Relaxed point defects in AlTeBr7 (Pc)

Each is one defect in a periodic cell, named by the atoms that it adds and removes. Nearby atoms may have rearranged, and its site needn't be the most stable one. Unless it was free, the lattice is the bulk crystal's, which may come from another functional.

One interstitial H atom (Al8Br56HTe8, charge +1), loosely relaxed in r2SCAN+rVV10:
73
Lattice="13.33 0 -0.0788 -2.9093 0 14.5434 6.665 -13.2857 -0.0394" pbc="T T T"
Br 15.518 -12.471 -0.051
Br 15.504 -5.812 -0.085
Al 13.309 -13.205 -0.047
Br 8.839 -12.483 -0.048
Al 6.632 -6.568 -0.038
Br 8.851 -5.866 -0.023
Br 16.737 -9.005 1.796
Br 12.29 -5.805 1.845
Br 18.986 -12.478 1.863
Br 10.097 -9.045 1.873
Br 3.418 -2.399 1.887
Br 10.054 -2.348 1.934
Br 12.346 -12.493 1.952
Br 5.655 -5.842 1.95
Te 14.697 -3.779 2.148
Te 8.056 -10.444 2.2
Te 14.702 -10.405 2.16
Te 8.033 -3.795 2.216
Br 13.522 -8.946 3.8
Br 13.531 -2.332 3.819
Br 9.064 -12.005 3.866
Br 15.723 -11.919 3.862
Br 6.873 -9.015 3.867
Br 2.347 -5.344 3.898
Br 9.044 -5.339 3.896
Br 6.797 -2.397 3.865
Br 4.02 -7.739 5.485
Br 10.727 -7.688 5.488
Br 4.044 -1.112 5.523
Br 10.862 -1.013 5.516
Br 11.757 -11.091 6.962
Br 5.02 -4.446 7.045
Br 11.811 -4.402 7.037
Br 4.99 -10.906 7.067
Al 5.184 -6.721 7.136
Al 18.451 -13.195 7.216
Br 7.38 -7.457 7.237
Br 14.068 -7.436 7.221
Al 11.854 -6.709 7.207
Br 7.408 -0.826 7.225
Al 5.195 -0.102 7.214
Br 0.808 -0.356 7.345
H 7.982 -12.213 8.373
Br 8.646 -4.244 9.047
Br 15.235 -10.944 9.052
Br 4.285 -7.512 9.244
Br 10.897 -7.411 9.225
Br 1.978 -4.276 9.243
Br 4.243 -0.782 9.244
Br 8.596 -11.042 9.269
Br 10.947 -0.675 9.27
Te 13.23 -9.504 9.429
Te 6.388 -9.351 9.503
Te 6.619 -2.851 9.482
Te -0.033 -2.848 9.579
Br 12.043 -10.918 11.101
Br 14.305 -7.988 11.096
Br 7.612 -7.932 11.13
Br 11.98 -4.212 11.072
Br 7.669 -1.324 11.137
Br 5.179 -10.73 11.161
Br 5.479 -4.309 11.154
Br 0.987 -1.321 11.268
Br 9.32 -5.595 12.624
Br 15.943 -12.213 12.661
Br 2.635 -5.609 12.738
Br 9.276 -12.22 12.761
Br 10.304 -8.845 14.244
Br 3.635 -8.871 14.329
Br 3.657 -2.215 14.312
Br 10.293 -2.212 14.251
Al 17.043 -13.199 14.413
Al 10.385 -6.545 14.423

One interstitial H atom (Al8Br56HTe8, charge -1), loosely relaxed in r2SCAN+rVV10:
73
Lattice="13.33 0 -0.0788 -2.9093 0 14.5434 6.665 -13.2857 -0.0394" pbc="T T T"
Al 19.852 -13.135 -0.062
Br 15.489 -5.85 -0.052
Al 13.222 -13.225 -0.021
Br 15.437 -12.521 0.014
Br 8.728 -12.402 -0.018
Al 6.563 -6.534 -0.005
Br 8.796 -5.869 -0.029
Br 10.039 -9.017 1.847
Br 10.094 -2.401 1.832
Br 16.735 -9.102 1.851
Br 12.295 -5.84 1.904
Br 3.362 -2.348 1.91
Br 12.243 -12.5 1.968
Br 18.973 -12.501 2.016
Br 5.649 -5.787 2.015
Te 14.656 -10.444 2.214
Te 8.048 -3.803 2.202
Te 14.672 -3.79 2.168
Te 7.985 -10.393 2.275
Br 13.509 -8.933 3.831
Br 15.63 -11.982 3.926
Br 9.049 -11.933 3.924
Br 2.386 -5.34 3.908
Br 9.061 -5.342 3.885
Br 13.484 -2.385 3.851
Br 6.878 -2.345 3.854
Br 6.907 -8.938 3.989
Br 10.707 -7.697 5.436
Br 10.704 -1.116 5.447
Br 4.11 -0.986 5.426
Br 4.031 -7.593 5.499
Br 12.232 -11.074 6.724
Br 5.005 -11.119 7.044
Br 11.743 -4.401 6.967
Br 5.05 -4.296 7.026
Al 5.28 -0.041 7.146
Br 14.01 -7.434 7.198
Br 7.335 -7.277 7.22
Al 11.799 -6.706 7.178
Br 7.449 -0.911 7.233
Al 11.79 -0.118 7.192
Al 5.144 -6.626 7.286
Br 0.693 -0.789 7.308
Br 8.975 -10.548 7.885
Br 4.242 -0.655 9.139
Br 15.206 -10.851 9.182
Br 4.12 -7.251 9.232
Br 10.827 -7.337 9.183
Br 1.897 -4.347 9.207
Br 8.544 -4.257 9.213
Br 10.885 -0.782 9.238
Te 13.152 -9.469 9.431
Te 6.878 -10.067 9.464
Te -0.1 -2.876 9.512
Te 6.517 -2.815 9.48
H 7.135 -11.658 9.951
Br 11.926 -10.9 11.065
Br 14.134 -7.926 11.133
Br 12.006 -4.248 11.124
Br 4.919 -10.416 11.204
Br 5.305 -4.181 11.18
Br 0.955 -1.335 11.184
Br 7.54 -1.253 11.161
Br 8.273 -9.026 11.278
Br 9.248 -5.688 12.683
Br 9.23 -12.267 12.763
Br 15.703 -12.169 12.843
Br 2.544 -5.56 12.804
Br 10.33 -8.879 14.322
Br 10.26 -2.154 14.296
Br 3.504 -8.828 14.443
Br 3.581 -2.236 14.36
Al 10.362 -6.566 14.452

One interstitial H atom (Al8Br56HTe8, atomic moments summing to 0.7 μB), loosely relaxed in r2SCAN+rVV10:
73
Lattice="13.33 0 -0.0788 -2.9093 0 14.5434 6.665 -13.2857 -0.0394" pbc="T T T"
Al 19.897 -13.173 -0.074
Br 15.53 -5.814 -0.053
Al 13.263 -13.191 -0.048
Br 8.789 -12.472 0.004
Br 15.482 -12.483 -0.025
Al 6.64 -6.538 -0.039
Br 8.863 -5.84 -0.025
Br 10.076 -9.028 1.847
Br 16.749 -9.035 1.799
Br 12.329 -5.817 1.899
Br 3.412 -2.351 1.901
Br 10.093 -2.373 1.877
Br 12.313 -12.474 1.958
Br 18.979 -12.474 1.954
Br 5.683 -5.829 1.97
Te 8.027 -10.409 2.23
Te 14.695 -10.412 2.17
Te 8.054 -3.785 2.202
Te 14.702 -3.76 2.156
Br 13.533 -8.94 3.809
Br 6.853 -2.341 3.837
Br 13.519 -2.339 3.83
Br 9.065 -11.95 3.895
Br 15.701 -11.938 3.869
Br 6.877 -8.968 3.907
Br 2.39 -5.31 3.903
Br 9.056 -5.323 3.893
Br 4.034 -7.653 5.438
Br 10.752 -1.069 5.448
Br 10.621 -7.753 5.482
Br 4.099 -1.002 5.486
Br 12.025 -11.075 6.916
Br 5.207 -4.319 6.867
Br 5.027 -11.023 7.036
Br 11.768 -4.475 6.989
Br 13.983 -7.507 7.186
Al 11.771 -6.779 7.193
Al 5.075 -6.601 7.18
Br 7.488 -0.85 7.208
Br 0.715 -0.692 7.23
Al 5.291 -0.082 7.203
Al 11.785 -0.031 7.189
Br 7.236 -7.465 7.376
H 8.225 -12.221 8.369
Br 8.928 -11.139 9.056
Br 3.911 -7.048 9.125
Br 8.693 -4.302 9.099
Br 15.333 -10.846 9.161
Br 10.834 -7.472 9.219
Br 1.902 -4.364 9.214
Br 4.347 -0.83 9.207
Br 10.889 -0.759 9.203
Te 6.666 -2.873 9.439
Te 13.257 -9.492 9.48
Te -0.071 -2.866 9.519
Te 6.228 -9.368 9.604
Br 12.111 -10.948 11.149
Br 5.47 -4.269 11.124
Br 11.998 -4.223 11.09
Br 7.692 -1.333 11.118
Br 7.439 -7.921 11.22
Br 14.229 -7.917 11.156
Br 0.995 -1.325 11.168
Br 5.378 -11.006 11.255
Br 9.322 -5.558 12.692
Br 9.243 -12.215 12.758
Br 15.831 -12.198 12.766
Br 2.634 -5.545 12.769
Br 3.639 -8.837 14.316
Br 10.328 -8.831 14.258
Br 3.636 -2.204 14.323
Br 10.268 -2.185 14.285
Al 10.403 -6.53 14.45
